Relaxed structures from a DFT study of an O vacancy holding one H in amorphous Ga2O3

They can include metastable forms and reference structures, such as a clean host or a free molecule. Learned potentials proposed many of the starting structures, and made any amorphous part.

A periodic cell (Ga72HO107, charge +1), relaxed in r2SCAN:
180
Lattice="12.9476 0 0 0 12.9476 0 0 0 12.9476" pbc="T T T"
Ga 2.189 1.044 0.14
O 12.177 5.995 0.088
O 4.692 6.359 0.076
O 10.537 0.457 0.287
O 2.327 7.005 0.315
Ga 1.694 8.715 0.406
O 4.37 9.504 0.375
Ga 9.197 4.847 0.529
Ga 12.11 10.353 0.5
O 5.97 11.547 0.47
O 12.791 8.616 0.599
O 0.429 0.93 0.722
Ga 6.402 6.032 0.655
Ga 6.21 9.582 0.833
Ga 7.045 2.562 0.887
O 0.173 3.621 0.948
O 10.372 3.52 1.008
H 8.456 10.186 0.998
O 3.956 4.07 1.117
O 7.456 4.497 1.082
O 7.154 7.742 1.1
Ga 3.395 11.001 1.106
Ga 11.489 7.195 1.34
Ga 10.027 1.782 1.45
O 5.589 1.498 1.497
Ga 3.551 5.99 1.512
O 9.706 6.322 1.496
O 10.296 8.714 1.696
O 2.705 1.637 1.825
O 2.104 9.879 1.826
Ga 5.634 12.654 1.899
Ga 8.708 7.738 2.111
O 8.332 1.908 2.227
Ga 0.163 1.921 2.26
Ga 4.246 2.659 2.303
Ga 0.427 4.833 2.288
O 11.944 10.904 2.268
O 5.483 6.165 2.549
O 3.93 12.123 2.518
O 2.192 5.41 2.651
O 5.974 9.61 2.69
O 11.317 1.513 2.774
O 12.341 6.33 2.803
O 3.495 7.776 3.067
Ga 10.61 9.881 3.114
O 5.779 3.393 3.245
Ga 5.312 7.94 3.232
O 6.915 12.244 3.171
O 0.901 0.454 3.341
Ga 2.79 0.503 3.473
O 0.293 3.355 3.484
Ga 0.036 11.797 3.534
Ga 7.783 0.867 3.609
Ga 2.401 9.325 3.67
O 9.191 10.893 3.748
Ga 6.226 5.017 3.834
O 8.184 8.445 3.758
Ga 7.336 10.386 3.832
O 3.835 1.998 4.018
Ga 2.321 6.475 4.146
O 11.307 8.621 4.246
O 7.851 5.698 4.302
O 1.276 7.977 4.253
O 1.411 10.806 4.277
Ga 10.696 2.006 4.437
O 10.178 3.738 4.439
Ga 12.6 7.193 4.476
O 9.364 0.72 4.642
O 11.613 11.944 4.763
O 6.919 1.695 5.018
Ga 5.301 2.646 5.03
O 5.741 7.603 4.988
O 0.713 5.512 5.15
Ga 7.685 7.38 5.216
O 3.519 9.731 5.25
Ga 0.147 3.658 5.253
Ga 9.757 11.779 5.334
O 2.779 0.037 5.378
Ga 9.172 4.861 5.368
O 3.236 5.854 5.55
O 6.509 10.187 5.477
O 5.653 4.519 5.58
O 12.009 1.672 5.825
O 9.558 6.794 5.861
Ga 10.582 8.384 5.946
Ga 2.365 11.206 5.872
O 1.69 3.127 6.181
Ga 5.014 8.991 6.167
O 8.045 12.28 6.172
Ga 8.189 1.153 6.332
O 12.138 7.43 6.308
O 9.915 10.013 6.332
Ga 12.172 12.758 6.343
Ga 2.645 1.54 6.485
O 4.429 2.062 6.627
O 11.901 4.178 6.617
Ga 4.745 5.73 6.615
Ga 2.08 4.916 6.694
O 0.669 11.803 6.836
O 9.542 2.219 6.984
Ga 6.74 11.297 7.017
O 8.501 4.737 7.097
O 7.432 7.512 7.058
O 10.535 12.409 7.147
Ga 12.187 5.906 7.31
Ga 11.282 2.641 7.427
O 4.647 7.401 7.411
O 7.185 1.89 7.733
O 2.951 11.001 7.702
O 3.61 4.719 7.772
Ga 8.998 6.477 7.842
O 5.546 9.888 7.777
O 5.532 12.502 7.932
Ga 5.47 1.41 7.983
O 0.928 5.618 7.99
Ga 9.856 10.892 7.994
O 1.925 0.938 8.132
Ga 8.461 3.229 8.249
Ga 7.572 8.902 8.288
O 8.018 10.688 8.332
Ga 1.605 12.042 8.442
O 10.821 6.092 8.47
O 9.398 8.293 8.484
O 12.216 1.762 8.796
Ga 4.459 11.2 8.79
O 10.227 3.408 9.096
Ga 5.12 7.214 9.171
O 4.596 2.206 9.436
Ga 3.914 3.971 9.401
O 5.516 5.401 9.359
O 10.817 10.346 9.441
Ga 1.014 1.781 9.557
O 1.899 3.4 9.559
O 8.615 5.854 9.6
Ga 0.981 4.953 9.72
O 6.686 8.057 9.658
O 0.651 11.314 9.816
O 7.451 3.387 9.853
Ga 10.36 5.07 10.004
Ga 10.432 8.57 9.989
O 3.211 12.343 9.996
Ga 10.764 1.849 10.099
O 8.989 1.226 10.286
Ga 7.079 5.112 10.307
O 5.081 10.64 10.511
O 12.267 4.995 10.551
O 4.058 7.763 10.611
O 12.025 8.07 10.584
Ga 4.202 0.814 10.686
Ga 11.871 11.229 10.681
O 11.184 0.01 10.789
O 1.535 6.333 10.815
O 6.015 0.387 10.906
Ga 7.248 1.933 11.005
O 1.072 0.799 11.14
O 3.668 4.655 11.128
Ga 7.466 7.908 11.32
Ga 1.747 11.616 11.338
Ga 12.729 6.686 11.43
O 9.178 8.537 11.392
Ga 4.072 9.413 11.471
O 11.745 2.449 11.585
Ga 6.427 11.573 11.561
O 8.299 11.648 11.592
Ga 3.231 6.429 11.669
Ga 9.325 0.223 11.841
O 10.016 4.8 11.81
O 7.149 6.174 11.838
O 2.248 9.735 11.803
O 3.474 1.872 12.007
O 6.835 9.5 12.051
Ga 12.286 0.708 12.221
O 6.113 3.121 12.156
O 10.778 10.507 12.208
O 0.075 11.514 12.305
Ga 4.341 3.481 12.376
Ga 8.99 10.112 12.448
O 8.077 1.54 12.635
Ga 11.714 4.026 12.629
O 2.824 12.228 12.795

A periodic cell (Ga72HO107, charge +1), relaxed in HSE06:
180
Lattice="12.9476 0 0 0 12.9476 0 0 0 12.9476" pbc="T T T"
Ga 2.195 1.037 0.148
O 12.174 6.003 0.078
O 4.701 6.299 0.059
O 10.538 0.478 0.285
O 2.367 7.009 0.316
Ga 1.705 8.706 0.417
O 4.379 9.518 0.372
Ga 9.202 4.856 0.523
Ga 12.117 10.348 0.499
O 5.984 11.55 0.47
Ga 6.415 6.033 0.632
O 12.802 8.616 0.601
O 0.433 0.963 0.71
Ga 6.217 9.591 0.828
Ga 7.046 2.56 0.886
O 10.362 3.522 0.998
O 0.159 3.637 0.969
H 8.459 10.165 0.995
O 3.935 4.036 1.117
O 7.459 4.501 1.058
O 7.151 7.73 1.105
Ga 3.389 10.996 1.108
Ga 11.494 7.19 1.343
O 5.606 1.49 1.515
Ga 10.024 1.791 1.454
Ga 3.568 5.937 1.496
O 9.708 6.324 1.498
O 10.302 8.707 1.698
O 2.723 1.614 1.828
O 2.114 9.87 1.833
Ga 5.639 12.645 1.903
Ga 8.71 7.741 2.104
O 8.331 1.902 2.226
Ga 0.153 1.922 2.263
Ga 4.257 2.637 2.305
Ga 0.441 4.832 2.312
O 11.946 10.893 2.267
O 5.449 6.169 2.549
O 3.936 12.116 2.512
O 2.202 5.432 2.656
O 5.996 9.602 2.681
O 11.311 1.532 2.779
O 12.352 6.331 2.803
O 3.498 7.813 3.112
Ga 10.613 9.874 3.113
Ga 5.311 7.948 3.231
O 6.923 12.244 3.171
O 0.901 0.441 3.316
O 5.766 3.403 3.251
Ga 2.79 0.496 3.472
O 0.305 3.347 3.493
Ga 0.035 11.791 3.531
Ga 7.783 0.867 3.61
Ga 2.399 9.335 3.689
Ga 6.195 5.028 3.839
O 8.19 8.437 3.754
Ga 7.339 10.386 3.834
O 9.194 10.879 3.757
O 3.849 1.978 4.016
Ga 2.35 6.505 4.142
O 11.311 8.613 4.241
O 7.824 5.692 4.311
O 1.277 7.981 4.265
O 1.408 10.813 4.283
Ga 10.69 2.002 4.447
O 10.166 3.727 4.465
Ga 12.611 7.189 4.475
O 9.361 0.716 4.643
O 11.612 11.944 4.757
O 6.92 1.696 5.016
Ga 5.3 2.643 5.029
O 5.748 7.622 4.984
O 0.714 5.506 5.152
Ga 7.681 7.379 5.21
Ga 0.157 3.658 5.257
O 3.512 9.749 5.269
Ga 9.756 11.775 5.336
O 2.756 0.044 5.378
Ga 9.152 4.862 5.363
O 6.508 10.196 5.473
O 5.625 4.522 5.579
O 3.226 5.87 5.561
O 12 1.659 5.829
O 9.554 6.786 5.851
Ga 10.581 8.371 5.93
Ga 2.358 11.215 5.882
O 1.697 3.129 6.182
Ga 5.012 9.003 6.166
O 8.046 12.283 6.177
Ga 8.184 1.153 6.334
O 12.129 7.414 6.297
O 9.932 10.001 6.329
Ga 12.169 12.747 6.337
Ga 2.642 1.54 6.492
O 4.429 2.049 6.624
O 11.915 4.161 6.622
Ga 4.73 5.727 6.629
Ga 2.072 4.924 6.687
O 0.666 11.806 6.845
O 9.538 2.207 6.998
O 7.451 7.515 7.05
Ga 6.743 11.295 7.018
O 8.498 4.731 7.094
O 10.538 12.39 7.137
Ga 12.186 5.895 7.301
Ga 11.277 2.633 7.425
O 4.661 7.403 7.41
O 7.18 1.897 7.729
O 2.949 11.017 7.711
O 3.597 4.72 7.777
Ga 9.006 6.47 7.833
O 5.54 9.9 7.769
O 5.54 12.503 7.938
Ga 5.47 1.408 7.981
O 0.924 5.62 7.986
Ga 9.864 10.878 7.985
O 1.912 0.937 8.134
Ga 8.457 3.229 8.252
Ga 7.592 8.891 8.282
O 8.028 10.673 8.313
O 10.819 6.075 8.455
O 9.41 8.286 8.484
Ga 1.601 12.043 8.45
O 12.205 1.773 8.803
Ga 4.462 11.205 8.79
O 10.218 3.408 9.098
Ga 5.121 7.223 9.171
O 4.585 2.2 9.428
Ga 3.891 3.957 9.397
O 5.51 5.415 9.357
O 10.818 10.356 9.444
Ga 1.003 1.783 9.555
O 1.886 3.402 9.558
O 8.619 5.849 9.587
O 6.688 8.067 9.648
Ga 0.979 4.96 9.713
O 0.649 11.317 9.824
O 7.443 3.392 9.856
Ga 10.361 5.067 9.999
Ga 10.438 8.582 9.986
O 3.212 12.343 10.004
Ga 10.762 1.861 10.106
O 8.991 1.238 10.3
Ga 7.078 5.125 10.285
O 12.268 5.004 10.537
O 5.079 10.648 10.516
O 4.064 7.766 10.616
O 12.019 8.058 10.575
Ga 4.2 0.813 10.685
Ga 11.869 11.244 10.687
O 11.183 0.02 10.799
O 1.535 6.327 10.82
O 6.012 0.393 10.909
Ga 7.245 1.94 11.011
O 1.061 0.802 11.132
O 3.663 4.644 11.119
Ga 7.469 7.919 11.305
Ga 1.741 11.612 11.345
Ga 12.725 6.682 11.421
O 9.174 8.553 11.375
Ga 4.073 9.419 11.473
O 11.743 2.465 11.585
Ga 6.426 11.583 11.564
O 8.298 11.659 11.606
Ga 3.236 6.424 11.661
Ga 9.323 0.235 11.849
O 10.026 4.815 11.809
O 7.153 6.187 11.816
O 2.255 9.736 11.817
O 3.469 1.864 12.005
O 6.836 9.499 12.049
Ga 12.289 0.729 12.215
O 6.1 3.106 12.168
O 10.784 10.506 12.21
O 0.073 11.515 12.308
Ga 4.333 3.474 12.371
Ga 8.995 10.118 12.436
O 8.075 1.548 12.636
Ga 11.711 4.035 12.64
O 2.812 12.223 12.801

A periodic cell (Ga72HO107, net moment 1 μB), relaxed in r2SCAN:
180
Lattice="12.9476 0 0 0 12.9476 0 0 0 12.9476" pbc="T T T"
Ga 2.133 1.115 0.05
O 12.224 5.974 0.219
Ga 2.047 8.8 0.213
O 10.486 0.384 0.31
O 2.65 7.063 0.27
Ga 12.203 10.09 0.393
O 6.095 11.616 0.415
Ga 9.237 4.806 0.54
Ga 6.475 5.861 0.522
O 4.227 9.701 0.497
O 0.405 0.885 0.72
H 8.453 9.98 0.808
Ga 7.035 2.521 0.917
O 0.213 3.576 0.934
Ga 6.064 9.776 0.873
O 10.436 3.522 1.037
O 3.722 3.875 1.07
O 7.504 4.415 1.105
Ga 3.202 11.147 1.149
O 10.989 8.754 1.313
O 5.57 1.418 1.419
Ga 10.051 1.776 1.44
Ga 3.579 5.727 1.41
Ga 11.322 6.95 1.499
O 9.549 6.359 1.554
O 6.755 7.326 1.658
O 1.9 9.946 1.714
O 2.696 1.522 1.795
Ga 5.637 12.617 1.934
O 12.002 10.905 2.131
Ga 0.163 1.929 2.232
O 8.343 1.859 2.205
Ga 4.234 2.544 2.242
Ga 8.492 7.774 2.231
Ga 0.431 4.804 2.274
O 2.119 5.547 2.57
O 3.928 12.102 2.564
O 6.093 9.638 2.676
O 11.327 1.508 2.772
O 4.89 5.976 2.808
O 12.258 6.173 2.908
Ga 10.656 9.787 2.877
O 3.565 8.102 3.027
O 5.815 3.291 3.14
Ga 5.4 7.854 3.063
O 6.93 12.238 3.183
O 0.866 0.488 3.355
Ga 0.003 11.819 3.419
Ga 2.743 0.503 3.492
O 0.334 3.346 3.49
Ga 7.81 0.853 3.615
Ga 2.361 9.434 3.622
O 9.257 10.851 3.601
Ga 6.088 4.948 3.771
Ga 2.62 6.694 3.919
Ga 7.409 10.35 3.861
O 3.834 1.98 3.986
O 8.191 8.464 3.977
O 11.254 8.494 4.041
O 1.303 7.976 4.133
O 1.42 10.902 4.213
O 7.708 5.656 4.266
Ga 10.702 1.984 4.442
O 10.052 3.668 4.395
Ga 12.679 7.142 4.475
O 9.39 0.679 4.627
O 11.638 11.922 4.708
O 5.675 7.611 4.911
O 6.945 1.689 5.023
Ga 5.3 2.592 4.997
Ga 9.797 11.717 5.239
Ga 0.132 3.598 5.266
Ga 9.07 4.811 5.319
O 0.563 5.493 5.327
Ga 7.561 7.295 5.256
O 3.454 9.784 5.279
O 2.757 0.076 5.39
O 5.543 4.469 5.514
O 3.146 5.948 5.46
O 6.469 10.214 5.459
Ga 10.482 8.31 5.715
O 12.019 1.642 5.819
O 9.5 6.701 5.801
Ga 2.357 11.242 5.873
Ga 4.981 9.039 6.106
O 8.066 12.242 6.108
O 1.708 3.163 6.177
O 12.074 7.492 6.23
O 9.901 9.955 6.19
Ga 8.213 1.108 6.344
Ga 12.186 12.725 6.292
Ga 2.64 1.582 6.495
Ga 4.675 5.772 6.485
O 4.443 2.041 6.604
O 11.846 4.106 6.582
Ga 1.998 5.019 6.642
O 0.693 11.798 6.828
O 9.566 2.153 7.014
Ga 6.77 11.288 7.002
O 8.446 4.692 7.072
Ga 12.204 5.885 7.139
O 7.384 7.417 7.083
O 10.573 12.3 7.099
O 4.615 7.428 7.329
Ga 11.274 2.638 7.479
O 7.219 1.876 7.741
O 3.566 4.808 7.694
O 3 11.067 7.705
Ga 9.046 6.423 7.786
O 5.55 9.898 7.761
Ga 9.931 10.739 7.894
O 5.596 12.519 7.929
Ga 5.498 1.426 7.965
O 0.878 5.675 8.021
O 1.919 0.983 8.142
Ga 7.579 8.87 8.231
Ga 8.516 3.22 8.257
O 10.842 6.008 8.322
O 8.081 10.644 8.268
O 9.413 8.296 8.363
Ga 1.645 12.091 8.423
O 12.196 1.744 8.831
Ga 4.516 11.234 8.792
O 10.246 3.479 9.11
Ga 5.11 7.205 9.075
Ga 3.781 3.97 9.289
O 5.531 5.426 9.35
O 10.975 10.216 9.338
O 4.544 2.253 9.355
O 1.83 3.473 9.467
Ga 0.986 1.838 9.56
O 8.677 5.965 9.594
O 6.643 8.089 9.599
O 7.454 3.443 9.818
Ga 0.89 5.039 9.769
O 0.699 11.339 9.779
Ga 10.345 8.544 9.932
O 3.278 12.363 9.987
Ga 10.751 1.949 10.125
Ga 10.53 5.333 10.083
Ga 7.139 5.179 10.217
O 8.984 1.286 10.281
O 5.301 10.747 10.505
Ga 4.153 0.912 10.641
O 11.36 7.257 10.646
O 4.13 7.761 10.576
Ga 11.922 11.24 10.61
O 12.301 4.754 10.688
O 6.001 0.568 10.847
O 11.143 12.911 10.782
O 1.439 6.462 10.852
Ga 7.264 2.055 11.01
O 3.536 4.668 11.001
O 1.068 0.863 11.137
Ga 7.391 7.891 11.244
O 8.952 8.776 11.18
Ga 1.827 11.554 11.299
Ga 3.236 6.443 11.543
Ga 4.427 9.408 11.497
O 8.289 11.671 11.548
Ga 6.445 11.856 11.511
O 2.549 9.788 11.586
O 11.659 2.344 11.681
Ga 12.809 7.01 11.738
Ga 9.333 0.269 11.809
O 10.02 4.786 11.828
O 7.31 6.163 11.836
O 3.456 1.965 11.956
O 10.89 10.362 12.03
Ga 12.262 0.607 12.233
O 6.107 3.179 12.177
O 6.281 8.964 12.215
Ga 4.342 3.611 12.303
O 0.123 11.459 12.254
Ga 9.12 10.188 12.36
Ga 11.775 4.025 12.544
O 8.054 1.545 12.617
O 0.26 8.592 12.714
O 2.816 12.31 12.749
O 4.778 5.85 12.884

A periodic cell (Ga72HO107, net moment 1 μB), relaxed in HSE06:
180
Lattice="12.9476 0 0 0 12.9476 0 0 0 12.9476" pbc="T T T"
Ga 2.139 1.112 0.056
O 12.209 5.985 0.22
Ga 2.043 8.794 0.217
O 10.49 0.403 0.299
O 2.685 7.072 0.26
Ga 12.2 10.085 0.393
O 6.107 11.648 0.403
Ga 9.248 4.808 0.542
Ga 6.485 5.836 0.496
O 4.247 9.736 0.489
O 0.407 0.921 0.704
H 8.45 9.999 0.803
Ga 7.046 2.509 0.898
Ga 6.076 9.822 0.855
O 10.432 3.513 1.022
O 0.196 3.593 0.954
O 3.713 3.863 1.072
O 7.515 4.395 1.067
Ga 3.199 11.148 1.146
O 10.983 8.753 1.321
Ga 10.052 1.776 1.443
Ga 3.574 5.712 1.408
O 5.589 1.434 1.455
Ga 11.318 6.951 1.511
O 9.55 6.351 1.563
O 6.736 7.238 1.703
O 1.915 9.939 1.713
O 2.715 1.513 1.792
Ga 5.639 12.626 1.934
O 12.01 10.895 2.131
O 8.343 1.844 2.196
Ga 0.151 1.935 2.232
Ga 8.469 7.762 2.217
Ga 4.239 2.548 2.253
Ga 0.433 4.806 2.298
O 2.112 5.565 2.564
O 6.144 9.618 2.643
O 3.934 12.105 2.551
O 11.322 1.524 2.776
O 4.801 5.986 2.879
O 12.265 6.18 2.914
Ga 10.666 9.785 2.882
O 3.584 8.138 3.028
Ga 5.407 7.862 3.054
O 5.785 3.328 3.172
O 6.938 12.234 3.17
O 0.871 0.474 3.322
Ga 0.006 11.811 3.419
Ga 2.744 0.503 3.483
O 0.337 3.339 3.501
Ga 7.811 0.847 3.611
Ga 2.359 9.428 3.636
O 9.266 10.842 3.608
Ga 6.037 4.978 3.819
Ga 2.695 6.688 3.909
Ga 7.423 10.34 3.855
O 3.839 1.965 3.986
O 8.211 8.456 3.97
O 11.283 8.501 4.039
O 1.346 7.946 4.146
O 1.412 10.889 4.219
O 7.676 5.655 4.294
Ga 10.69 1.983 4.447
O 10.034 3.661 4.418
Ga 12.712 7.14 4.476
O 9.385 0.677 4.625
O 11.639 11.929 4.7
O 5.69 7.642 4.897
O 6.938 1.68 5.013
Ga 5.297 2.591 4.999
Ga 9.799 11.714 5.244
Ga 0.133 3.584 5.276
Ga 9.054 4.819 5.319
O 0.555 5.477 5.343
Ga 7.561 7.307 5.254
O 3.453 9.794 5.287
O 2.733 0.077 5.382
O 6.475 10.222 5.446
O 3.149 5.945 5.479
O 5.526 4.466 5.557
Ga 10.496 8.301 5.697
O 12.008 1.637 5.818
O 9.507 6.7 5.796
Ga 2.351 11.243 5.875
Ga 4.984 9.047 6.097
O 8.07 12.246 6.111
O 1.708 3.155 6.182
O 12.08 7.479 6.218
O 9.922 9.944 6.187
Ga 8.2 1.11 6.34
Ga 12.184 12.721 6.285
Ga 2.634 1.572 6.495
Ga 4.656 5.749 6.542
O 4.436 2.02 6.598
O 11.852 4.092 6.588
Ga 1.986 5.018 6.637
O 0.69 11.804 6.83
O 9.554 2.142 7.023
Ga 6.774 11.284 6.995
O 8.454 4.695 7.075
Ga 12.205 5.876 7.129
O 7.408 7.432 7.078
O 10.577 12.284 7.087
O 4.63 7.429 7.327
Ga 11.256 2.637 7.478
O 7.205 1.887 7.73
O 3.533 4.795 7.722
O 5.543 9.91 7.745
O 2.998 11.08 7.704
Ga 9.061 6.424 7.779
Ga 9.944 10.726 7.886
O 5.604 12.517 7.93
Ga 5.492 1.42 7.961
O 0.87 5.667 8.023
O 1.904 0.979 8.145
Ga 7.608 8.866 8.231
O 8.091 10.637 8.246
Ga 8.509 3.223 8.254
O 10.849 6.004 8.316
O 9.43 8.298 8.369
Ga 1.641 12.085 8.426
O 12.178 1.749 8.829
Ga 4.519 11.236 8.785
O 10.238 3.483 9.104
Ga 5.126 7.232 9.074
O 4.518 2.234 9.343
Ga 3.705 3.919 9.294
O 5.56 5.467 9.313
O 10.974 10.224 9.344
O 1.795 3.467 9.497
Ga 0.96 1.825 9.558
O 8.69 5.973 9.587
O 6.651 8.126 9.599
O 7.454 3.45 9.819
Ga 0.872 5.05 9.769
O 0.699 11.335 9.782
Ga 10.353 8.552 9.938
O 3.28 12.356 9.99
Ga 10.744 1.966 10.125
Ga 10.53 5.343 10.083
Ga 7.144 5.196 10.185
O 8.99 1.296 10.284
O 5.3 10.749 10.509
Ga 4.147 0.904 10.64
O 11.374 7.267 10.634
O 4.139 7.764 10.58
Ga 11.923 11.246 10.617
O 12.294 4.769 10.693
O 5.997 0.573 10.832
O 11.145 12.914 10.789
O 1.44 6.452 10.864
Ga 7.26 2.058 11.004
O 3.564 4.668 10.987
O 1.056 0.856 11.128
Ga 7.393 7.903 11.241
O 8.958 8.775 11.183
Ga 1.82 11.544 11.304
Ga 3.243 6.441 11.532
Ga 4.429 9.412 11.503
O 8.292 11.677 11.543
Ga 6.451 11.868 11.496
O 2.553 9.784 11.601
O 11.664 2.36 11.668
Ga 12.804 7.009 11.742
Ga 9.338 0.273 11.804
O 10.024 4.802 11.831
O 7.297 6.172 11.814
O 3.447 1.962 11.948
O 10.891 10.361 12.032
Ga 12.265 0.629 12.221
O 6.094 3.154 12.179
O 6.283 8.951 12.232
Ga 4.339 3.607 12.307
O 0.122 11.45 12.254
Ga 9.123 10.194 12.352
Ga 11.772 4.034 12.548
O 8.045 1.53 12.603
O 0.26 8.586 12.724
O 2.8 12.307 12.749
O 4.781 5.813 12.896

A periodic cell (Ga72HO107, charge -1), relaxed in r2SCAN:
180
Lattice="12.9476 0 0 0 12.9476 0 0 0 12.9476" pbc="T T T"
Ga 2.126 1.11 0.038
O 12.28 5.986 0.181
O 2.626 7.024 0.247
Ga 2.183 8.853 0.219
O 10.479 0.417 0.301
O 6.003 11.624 0.345
Ga 12.253 10.095 0.395
Ga 6.515 5.856 0.501
O 4.036 9.598 0.517
Ga 9.275 4.819 0.568
O 0.397 0.889 0.722
Ga 6.928 9.964 0.755
Ga 7.042 2.524 0.907
O 0.236 3.582 0.945
O 10.475 3.54 1.05
O 3.685 3.874 1.064
O 7.543 4.409 1.085
Ga 3.216 11.132 1.154
O 11.229 8.714 1.287
Ga 10.063 1.797 1.44
Ga 3.562 5.729 1.38
O 5.588 1.432 1.464
Ga 11.399 6.925 1.496
O 9.614 6.348 1.625
O 1.801 10.026 1.737
O 2.694 1.518 1.789
O 6.83 7.173 1.79
H 9.071 8.972 1.914
Ga 5.622 12.594 1.898
O 11.924 10.955 2.121
Ga 0.168 1.922 2.238
O 8.352 1.885 2.199
Ga 4.223 2.553 2.236
Ga 0.482 4.785 2.302
Ga 8.508 7.594 2.459
O 6.3 9.657 2.5
O 2.136 5.568 2.584
O 3.925 12.104 2.571
O 11.325 1.526 2.783
Ga 10.608 9.745 2.788
O 4.755 6.071 2.871
O 12.281 6.127 2.916
Ga 5.415 7.988 2.939
O 3.585 8.239 2.999
O 5.766 3.38 3.139
O 6.939 12.252 3.137
O 0.863 0.472 3.346
Ga 12.906 11.819 3.414
Ga 2.741 0.502 3.484
O 0.362 3.325 3.507
Ga 7.796 0.867 3.593
Ga 2.295 9.48 3.593
O 9.252 10.845 3.62
Ga 6.007 5.045 3.775
Ga 2.759 6.746 3.872
Ga 7.423 10.357 3.856
O 3.832 1.986 3.98
O 11.203 8.443 3.962
O 1.342 7.953 4.103
O 8.243 8.433 4.118
O 7.671 5.692 4.268
O 1.333 10.892 4.27
Ga 10.677 1.998 4.445
O 9.996 3.672 4.39
Ga 12.712 7.136 4.45
O 9.367 0.695 4.623
O 11.615 11.972 4.721
O 5.651 7.703 4.837
O 6.929 1.715 4.997
Ga 5.292 2.632 4.981
Ga 9.79 11.713 5.244
Ga 0.11 3.58 5.28
Ga 9.037 4.821 5.332
O 0.535 5.483 5.336
Ga 7.469 7.298 5.31
O 3.417 9.82 5.28
O 2.743 0.086 5.388
O 6.435 10.258 5.421
O 5.527 4.515 5.526
O 3.14 5.991 5.465
Ga 10.435 8.296 5.632
O 12.002 1.669 5.822
O 9.499 6.672 5.832
Ga 2.32 11.257 5.889
Ga 4.949 9.08 6.074
O 8.048 12.256 6.095
O 1.698 3.174 6.182
O 12.054 7.512 6.174
O 9.927 9.947 6.187
Ga 8.193 1.124 6.325
Ga 12.165 12.748 6.309
Ga 2.635 1.595 6.49
Ga 4.644 5.78 6.531
O 4.438 2.064 6.59
O 11.807 4.123 6.57
Ga 1.974 5.046 6.611
O 0.679 11.842 6.853
O 9.547 2.157 7.016
Ga 6.755 11.3 6.991
O 8.421 4.698 7.084
Ga 12.188 5.91 7.097
O 7.371 7.416 7.121
O 10.557 12.295 7.113
O 4.617 7.459 7.318
Ga 11.244 2.671 7.491
O 7.198 1.889 7.727
O 3.524 4.825 7.701
O 5.539 9.916 7.739
O 2.984 11.084 7.718
Ga 9.068 6.435 7.79
Ga 9.944 10.712 7.898
O 5.579 12.526 7.928
Ga 5.479 1.433 7.96
O 0.858 5.702 7.994
O 1.922 1.015 8.149
O 8.079 10.653 8.239
Ga 8.495 3.225 8.263
O 10.862 6.036 8.324
Ga 7.585 8.883 8.251
O 9.411 8.316 8.389
Ga 1.645 12.122 8.444
O 12.186 1.775 8.829
Ga 4.508 11.23 8.811
O 10.23 3.504 9.101
Ga 5.101 7.255 9.079
O 4.514 2.274 9.335
Ga 3.735 3.974 9.287
O 5.542 5.472 9.301
O 10.961 10.224 9.378
O 1.812 3.506 9.469
Ga 0.972 1.868 9.561
O 8.701 5.973 9.59
O 6.639 8.126 9.613
Ga 0.859 5.073 9.736
O 7.427 3.476 9.813
O 0.668 11.4 9.787
Ga 10.316 8.559 9.984
O 3.284 12.383 9.982
Ga 10.75 1.992 10.133
Ga 10.544 5.372 10.095
Ga 7.137 5.229 10.188
O 8.985 1.341 10.277
O 5.331 10.741 10.512
Ga 4.135 0.939 10.63
O 4.158 7.774 10.602
Ga 11.888 11.255 10.649
O 12.289 4.728 10.651
O 11.377 7.282 10.663
O 5.99 0.62 10.799
O 1.435 6.482 10.807
O 11.132 12.942 10.782
Ga 7.26 2.086 11.006
O 3.558 4.693 10.993
O 1.056 0.924 11.147
O 8.925 8.803 11.207
Ga 7.341 7.951 11.281
Ga 1.833 11.511 11.293
Ga 3.218 6.469 11.511
O 2.573 9.796 11.454
O 8.282 11.721 11.473
Ga 6.441 11.916 11.467
Ga 4.469 9.437 11.605
O 11.65 2.373 11.692
Ga 12.859 7.097 11.742
Ga 9.335 0.283 11.788
O 7.321 6.19 11.817
O 10.044 4.832 11.853
O 3.46 1.981 11.961
O 10.827 10.412 12.119
Ga 12.257 0.634 12.23
O 6.104 3.186 12.192
O 0.109 11.478 12.243
Ga 4.344 3.638 12.308
O 6.196 8.87 12.354
Ga 11.811 4.058 12.542
Ga 9.033 10.222 12.455
O 8.036 1.538 12.607
O 0.383 8.665 12.635
O 2.796 12.306 12.747
O 4.813 5.823 12.909
